Relaxed structures from a DFT study of Ru(cyclo[C(C(CH3)2)CHCHC(CH3)CHCH]) adsorbed on Ru(10-11)

They can include metastable forms and reference structures, such as a clean host or a free molecule. Learned potentials proposed many of the starting structures, and made any amorphous part.

A slab (C10H13Ru97), relaxed in rev-vdW-DF2 with the first 48 atoms held:
120
Lattice="12.7002 0 0 -2.2867 12.4927 0 0 0 25" pbc="T T F"
Ru -0.196 1.928 6
Ru 6.154 1.928 6
Ru 1.54 4.01 6
Ru 7.89 4.01 6
Ru 3.275 6.092 6
Ru 9.625 6.092 6
Ru -1.339 8.174 6
Ru 5.011 8.174 6
Ru 0.396 10.256 6
Ru 6.746 10.256 6
Ru 2.132 12.338 6
Ru 8.482 12.338 6
Ru 2.401 1.528 6.343
Ru 8.751 1.528 6.343
Ru 4.136 3.61 6.343
Ru 10.486 3.61 6.343
Ru -0.478 5.692 6.343
Ru 5.872 5.692 6.343
Ru 1.257 7.774 6.343
Ru 7.607 7.774 6.343
Ru 2.993 9.856 6.343
Ru 9.343 9.856 6.343
Ru -1.622 11.938 6.343
Ru 4.728 11.938 6.343
Ru 4.419 1.61 8.058
Ru 10.769 1.61 8.058
Ru -0.196 3.692 8.058
Ru 6.154 3.692 8.058
Ru 1.54 5.774 8.058
Ru 7.89 5.774 8.058
Ru 3.275 7.856 8.058
Ru 9.625 7.856 8.058
Ru -1.339 9.939 8.058
Ru 5.011 9.939 8.058
Ru 0.396 12.021 8.058
Ru 6.746 12.021 8.058
Ru 0.665 1.21 8.401
Ru 7.015 1.21 8.401
Ru 2.401 3.292 8.401
Ru 8.751 3.292 8.401
Ru 4.136 5.374 8.401
Ru 10.486 5.374 8.401
Ru -0.478 7.456 8.401
Ru 5.872 7.456 8.401
Ru 1.257 9.539 8.401
Ru 7.607 9.539 8.401
Ru 2.993 11.621 8.401
Ru 9.343 11.621 8.401
Ru 2.679 1.304 10.148
Ru 10.772 3.376 10.123
Ru -0.198 5.462 10.149
Ru 6.147 5.458 10.139
Ru 7.885 7.548 10.146
Ru 3.264 9.621 10.142
Ru 9.628 9.629 10.149
Ru 5.009 11.706 10.145
Ru 9.021 1.289 10.167
Ru 4.423 3.374 10.153
Ru 1.532 7.537 10.15
Ru -1.351 11.708 10.159
Ru 5.305 0.891 10.494
Ru 11.601 0.904 10.486
Ru 0.66 2.975 10.482
Ru 7.015 2.963 10.503
Ru 2.4 5.055 10.481
Ru 8.752 5.063 10.46
Ru 4.132 7.137 10.479
Ru 10.487 7.149 10.475
Ru -0.481 9.227 10.476
Ru 5.858 9.235 10.476
Ru 1.25 11.306 10.481
Ru 7.592 11.311 10.479
Ru 0.961 0.96 12.145
Ru 2.693 3.041 12.144
Ru 4.457 5.114 12.143
Ru 10.779 5.124 12.127
Ru -0.174 7.202 12.145
Ru 6.177 7.238 12.135
Ru 1.544 9.277 12.143
Ru 7.929 9.273 12.12
Ru 3.267 11.341 12.123
Ru 9.656 11.371 12.138
Ru 9.055 3.114 12.184
Ru 7.263 0.864 12.303
Ru 3.519 0.579 12.418
Ru 11.632 2.701 12.407
Ru 0.649 4.744 12.426
Ru 2.39 6.818 12.425
Ru 8.757 6.846 12.419
Ru 4.091 8.87 12.409
Ru 10.501 8.914 12.423
Ru -0.483 10.989 12.429
Ru 5.216 2.587 12.474
Ru 7.078 4.873 12.476
Ru 5.881 10.858 12.537
Ru 9.976 0.612 12.557
Ru 7.234 2.914 13.892
C 7.291 0.266 14.546
C 7.764 12.047 14.509
C 6.773 10.967 14.59
C 5.395 11.341 14.587
C 9.676 0.927 14.726
H 8.144 9.293 14.824
H 8.797 11.768 14.75
H 6.261 0.423 14.876
C 8.276 1.26 15.007
H 4.659 10.638 14.99
H 10.441 1.595 15.124
H 6.442 8.904 15.18
C 7.208 9.687 15.261
H 9.716 3.558 15.598
C 7.877 2.388 15.837
H 7.404 9.883 16.332
H 5.849 1.691 16.357
C 8.948 3.33 16.35
H 8.494 4.282 16.66
C 6.681 2.28 16.765
H 6.296 3.28 17.012
H 9.45 2.901 17.239
H 6.988 1.802 17.716

A slab (C10H13Ru97), relaxed in rev-vdW-DF2 with the first 48 atoms held:
120
Lattice="12.7002 0 0 -2.2867 12.4927 0 0 0 25" pbc="T T F"
Ru -0.196 1.928 6
Ru 6.154 1.928 6
Ru 1.54 4.01 6
Ru 7.89 4.01 6
Ru 3.275 6.092 6
Ru 9.625 6.092 6
Ru -1.339 8.174 6
Ru 5.011 8.174 6
Ru 0.396 10.256 6
Ru 6.746 10.256 6
Ru 2.132 12.338 6
Ru 8.482 12.338 6
Ru 2.401 1.528 6.343
Ru 8.751 1.528 6.343
Ru 4.136 3.61 6.343
Ru 10.486 3.61 6.343
Ru -0.478 5.692 6.343
Ru 5.872 5.692 6.343
Ru 1.257 7.774 6.343
Ru 7.607 7.774 6.343
Ru 2.993 9.856 6.343
Ru 9.343 9.856 6.343
Ru -1.622 11.938 6.343
Ru 4.728 11.938 6.343
Ru 4.419 1.61 8.058
Ru 10.769 1.61 8.058
Ru -0.196 3.692 8.058
Ru 6.154 3.692 8.058
Ru 1.54 5.774 8.058
Ru 7.89 5.774 8.058
Ru 3.275 7.856 8.058
Ru 9.625 7.856 8.058
Ru -1.339 9.939 8.058
Ru 5.011 9.939 8.058
Ru 0.396 12.021 8.058
Ru 6.746 12.021 8.058
Ru 0.665 1.21 8.401
Ru 7.015 1.21 8.401
Ru 2.401 3.292 8.401
Ru 8.751 3.292 8.401
Ru 4.136 5.374 8.401
Ru 10.486 5.374 8.401
Ru -0.478 7.456 8.401
Ru 5.872 7.456 8.401
Ru 1.257 9.539 8.401
Ru 7.607 9.539 8.401
Ru 2.993 11.621 8.401
Ru 9.343 11.621 8.401
Ru 2.667 1.3 10.143
Ru 4.413 3.379 10.145
Ru 10.769 3.379 10.135
Ru -0.202 5.465 10.147
Ru 1.533 7.544 10.137
Ru 3.256 9.626 10.138
Ru 9.626 9.636 10.149
Ru 4.998 11.69 10.112
Ru 9.033 1.3 10.156
Ru 6.151 5.461 10.188
Ru 7.878 7.551 10.153
Ru -1.343 11.705 10.15
Ru 5.274 0.897 10.463
Ru 11.624 0.898 10.478
Ru 0.656 2.98 10.482
Ru 6.997 2.982 10.478
Ru 2.42 5.059 10.5
Ru 8.73 5.055 10.487
Ru 4.143 7.136 10.501
Ru 10.473 7.137 10.482
Ru -0.483 9.22 10.473
Ru 5.858 9.225 10.489
Ru 1.258 11.302 10.477
Ru 7.597 11.318 10.478
Ru 0.958 0.955 12.144
Ru 2.672 3.016 12.134
Ru 10.788 5.108 12.143
Ru -0.184 7.199 12.146
Ru 1.532 9.287 12.141
Ru 7.924 9.326 12.128
Ru 3.298 11.391 12.137
Ru 9.657 11.374 12.145
Ru 7.332 0.929 12.16
Ru 9.043 3.036 12.188
Ru 4.452 5.069 12.234
Ru 6.207 7.276 12.158
Ru 3.522 0.57 12.409
Ru 9.902 0.573 12.44
Ru 11.616 2.665 12.423
Ru 0.632 4.733 12.423
Ru 2.343 6.812 12.443
Ru 8.826 6.873 12.409
Ru 10.497 8.923 12.424
Ru -0.479 10.985 12.429
Ru 5.869 11.018 12.405
Ru 5.235 2.511 12.482
Ru 4.113 8.932 12.512
Ru 7.162 4.833 12.593
Ru 7.097 2.769 13.933
C 4.007 6.256 14.094
C 4.87 7.455 14.2
C 6.303 7.204 14.295
H 3.716 9.467 14.263
C 4.541 4.931 14.398
H 2.95 6.403 14.455
C 6.833 5.86 14.571
H 6.903 8.026 14.7
H 3.811 4.209 14.767
C 5.934 4.759 14.857
C 4.306 8.667 14.893
H 7.792 5.861 15.096
H 5.083 9.254 15.397
H 4.47 2.488 15.645
H 3.511 8.38 15.599
C 6.34 3.641 15.71
H 8.465 4.149 16.031
C 5.262 2.782 16.348
C 7.575 3.815 16.586
H 5.703 1.856 16.746
H 7.83 2.861 17.069
H 4.789 3.311 17.197
H 7.393 4.555 17.389

A slab (C10H13Ru97), relaxed in rev-vdW-DF2 with the first 48 atoms held:
120
Lattice="12.7002 0 0 -2.2867 12.4927 0 0 0 25" pbc="T T F"
Ru -0.196 1.928 6
Ru 6.154 1.928 6
Ru 1.54 4.01 6
Ru 7.89 4.01 6
Ru 3.275 6.092 6
Ru 9.625 6.092 6
Ru -1.339 8.174 6
Ru 5.011 8.174 6
Ru 0.396 10.256 6
Ru 6.746 10.256 6
Ru 2.132 12.338 6
Ru 8.482 12.338 6
Ru 2.401 1.528 6.343
Ru 8.751 1.528 6.343
Ru 4.136 3.61 6.343
Ru 10.486 3.61 6.343
Ru -0.478 5.692 6.343
Ru 5.872 5.692 6.343
Ru 1.257 7.774 6.343
Ru 7.607 7.774 6.343
Ru 2.993 9.856 6.343
Ru 9.343 9.856 6.343
Ru -1.622 11.938 6.343
Ru 4.728 11.938 6.343
Ru 4.419 1.61 8.058
Ru 10.769 1.61 8.058
Ru -0.196 3.692 8.058
Ru 6.154 3.692 8.058
Ru 1.54 5.774 8.058
Ru 7.89 5.774 8.058
Ru 3.275 7.856 8.058
Ru 9.625 7.856 8.058
Ru -1.339 9.939 8.058
Ru 5.011 9.939 8.058
Ru 0.396 12.021 8.058
Ru 6.746 12.021 8.058
Ru 0.665 1.21 8.401
Ru 7.015 1.21 8.401
Ru 2.401 3.292 8.401
Ru 8.751 3.292 8.401
Ru 4.136 5.374 8.401
Ru 10.486 5.374 8.401
Ru -0.478 7.456 8.401
Ru 5.872 7.456 8.401
Ru 1.257 9.539 8.401
Ru 7.607 9.539 8.401
Ru 2.993 11.621 8.401
Ru 9.343 11.621 8.401
Ru 2.672 1.302 10.134
Ru 9.035 1.3 10.131
Ru 6.151 5.458 10.145
Ru 3.265 9.602 10.14
Ru -1.351 11.716 10.146
Ru 5.005 11.71 10.145
Ru 4.415 3.376 10.16
Ru 10.762 3.384 10.151
Ru -0.206 5.469 10.156
Ru 1.538 7.537 10.167
Ru 7.884 7.549 10.159
Ru 9.612 9.633 10.151
Ru 5.27 0.904 10.482
Ru 11.621 0.904 10.478
Ru 0.661 2.984 10.484
Ru 7.006 2.975 10.483
Ru 2.394 5.065 10.486
Ru 8.746 5.066 10.48
Ru 4.127 7.147 10.471
Ru 10.484 7.15 10.484
Ru -0.468 9.227 10.5
Ru 5.846 9.237 10.486
Ru 1.252 11.283 10.462
Ru 7.584 11.311 10.476
Ru 0.958 0.968 12.142
Ru 2.714 3.045 12.14
Ru 9.049 3.039 12.137
Ru 4.454 5.116 12.126
Ru 10.782 5.125 12.144
Ru 6.188 7.198 12.133
Ru 7.9 9.286 12.145
Ru 3.286 11.375 12.138
Ru 9.629 11.384 12.145
Ru 7.315 1.013 12.201
Ru -0.207 7.188 12.157
Ru 1.539 9.323 12.222
Ru 9.89 0.594 12.422
Ru 11.615 2.665 12.428
Ru 0.639 4.716 12.42
Ru 7.007 4.753 12.425
Ru 8.747 6.834 12.434
Ru 10.46 8.925 12.418
Ru -0.52 11.02 12.413
Ru 5.907 11.025 12.425
Ru 3.508 0.564 12.494
Ru 5.336 2.7 12.51
Ru 2.446 6.771 12.489
Ru 4.205 8.918 12.511
Ru 5.462 0.437 13.919
C 1.133 8.329 14.309
C 1.414 9.741 14.403
C 2.16 7.323 14.534
C 3.524 7.829 14.509
H 0.09 8.027 14.497
C 3.816 9.25 14.631
H 0.558 10.385 14.643
H 4.308 7.146 14.844
C 2.735 10.213 14.799
H 0.855 5.694 15.118
H 4.776 9.488 15.09
H 2.595 5.343 15.311
C 1.83 6.128 15.4
C 2.929 11.475 15.507
H 5.134 11.483 15.595
H 0.809 12.059 15.74
C 4.258 11.66 16.236
C 1.749 12.025 16.307
H 1.767 6.433 16.462
H 6.629 0.193 16.628
H 4.245 0.557 16.651
H 4.333 10.978 17.106
H 1.579 11.411 17.213

A slab (C10H13Ru97), relaxed in rev-vdW-DF2 with the first 48 atoms held:
120
Lattice="12.7002 0 0 -2.2867 12.4927 0 0 0 25" pbc="T T F"
Ru -0.196 1.928 6
Ru 6.154 1.928 6
Ru 1.54 4.01 6
Ru 7.89 4.01 6
Ru 3.275 6.092 6
Ru 9.625 6.092 6
Ru -1.339 8.174 6
Ru 5.011 8.174 6
Ru 0.396 10.256 6
Ru 6.746 10.256 6
Ru 2.132 12.338 6
Ru 8.482 12.338 6
Ru 2.401 1.528 6.343
Ru 8.751 1.528 6.343
Ru 4.136 3.61 6.343
Ru 10.486 3.61 6.343
Ru -0.478 5.692 6.343
Ru 5.872 5.692 6.343
Ru 1.257 7.774 6.343
Ru 7.607 7.774 6.343
Ru 2.993 9.856 6.343
Ru 9.343 9.856 6.343
Ru -1.622 11.938 6.343
Ru 4.728 11.938 6.343
Ru 4.419 1.61 8.058
Ru 10.769 1.61 8.058
Ru -0.196 3.692 8.058
Ru 6.154 3.692 8.058
Ru 1.54 5.774 8.058
Ru 7.89 5.774 8.058
Ru 3.275 7.856 8.058
Ru 9.625 7.856 8.058
Ru -1.339 9.939 8.058
Ru 5.011 9.939 8.058
Ru 0.396 12.021 8.058
Ru 6.746 12.021 8.058
Ru 0.665 1.21 8.401
Ru 7.015 1.21 8.401
Ru 2.401 3.292 8.401
Ru 8.751 3.292 8.401
Ru 4.136 5.374 8.401
Ru 10.486 5.374 8.401
Ru -0.478 7.456 8.401
Ru 5.872 7.456 8.401
Ru 1.257 9.539 8.401
Ru 7.607 9.539 8.401
Ru 2.993 11.621 8.401
Ru 9.343 11.621 8.401
Ru 2.69 1.291 10.15
Ru 9.05 1.3 10.111
Ru 10.776 3.383 10.143
Ru 1.53 7.538 10.14
Ru 3.263 9.6 10.094
Ru 4.991 11.717 10.114
Ru 4.415 3.373 10.156
Ru -0.199 5.456 10.152
Ru 6.144 5.48 10.157
Ru 7.866 7.569 10.188
Ru 9.606 9.634 10.158
Ru -1.353 11.717 10.15
Ru 5.287 0.893 10.494
Ru 11.628 0.898 10.482
Ru 0.669 2.973 10.478
Ru 7.016 3.008 10.467
Ru 2.399 5.055 10.478
Ru 8.74 5.088 10.481
Ru 4.144 7.139 10.49
Ru 10.461 7.15 10.482
Ru -0.506 9.217 10.481
Ru 5.842 9.247 10.535
Ru 1.239 11.289 10.458
Ru 7.576 11.307 10.504
Ru 0.99 0.945 12.146
Ru 7.405 1.115 12.149
Ru 2.714 3.028 12.143
Ru 9.072 3.056 12.118
Ru 4.438 5.092 12.145
Ru 10.815 5.114 12.14
Ru -0.184 7.186 12.146
Ru 1.536 9.264 12.12
Ru 3.147 11.265 12.133
Ru 9.669 11.385 12.147
Ru 6.195 7.213 12.245
Ru 7.863 9.333 12.197
Ru 9.934 0.621 12.417
Ru 11.636 2.664 12.422
Ru 0.668 4.737 12.428
Ru 7.008 4.706 12.42
Ru 2.36 6.801 12.413
Ru 8.814 6.799 12.44
Ru 10.511 8.912 12.421
Ru -0.474 10.988 12.426
Ru 3.55 0.564 12.501
Ru 5.295 2.645 12.502
Ru 4.093 8.863 12.487
Ru 5.797 11.069 12.565
Ru 6.032 0.223 13.831
C 7.471 9.1 14.327
C 6.739 7.822 14.357
C 5.295 7.894 14.408
C 6.743 10.354 14.522
C 4.58 9.147 14.572
H 8.474 6.532 14.75
H 4.771 6.994 14.738
C 5.323 10.406 14.74
H 8.46 9.078 14.803
H 7.355 11.183 14.88
H 6.889 5.745 15.02
C 7.43 6.701 15.106
H 3.618 9.063 15.082
C 4.665 11.587 15.377
H 8.715 0.41 15.493
H 2.632 10.751 15.635
C 7.87 0.071 16.107
H 7.522 6.96 16.179
C 3.405 11.296 16.195
H 7.314 0.973 16.411
H 2.951 12.235 16.556
H 5.984 12.106 17.032
H 3.653 10.701 17.097
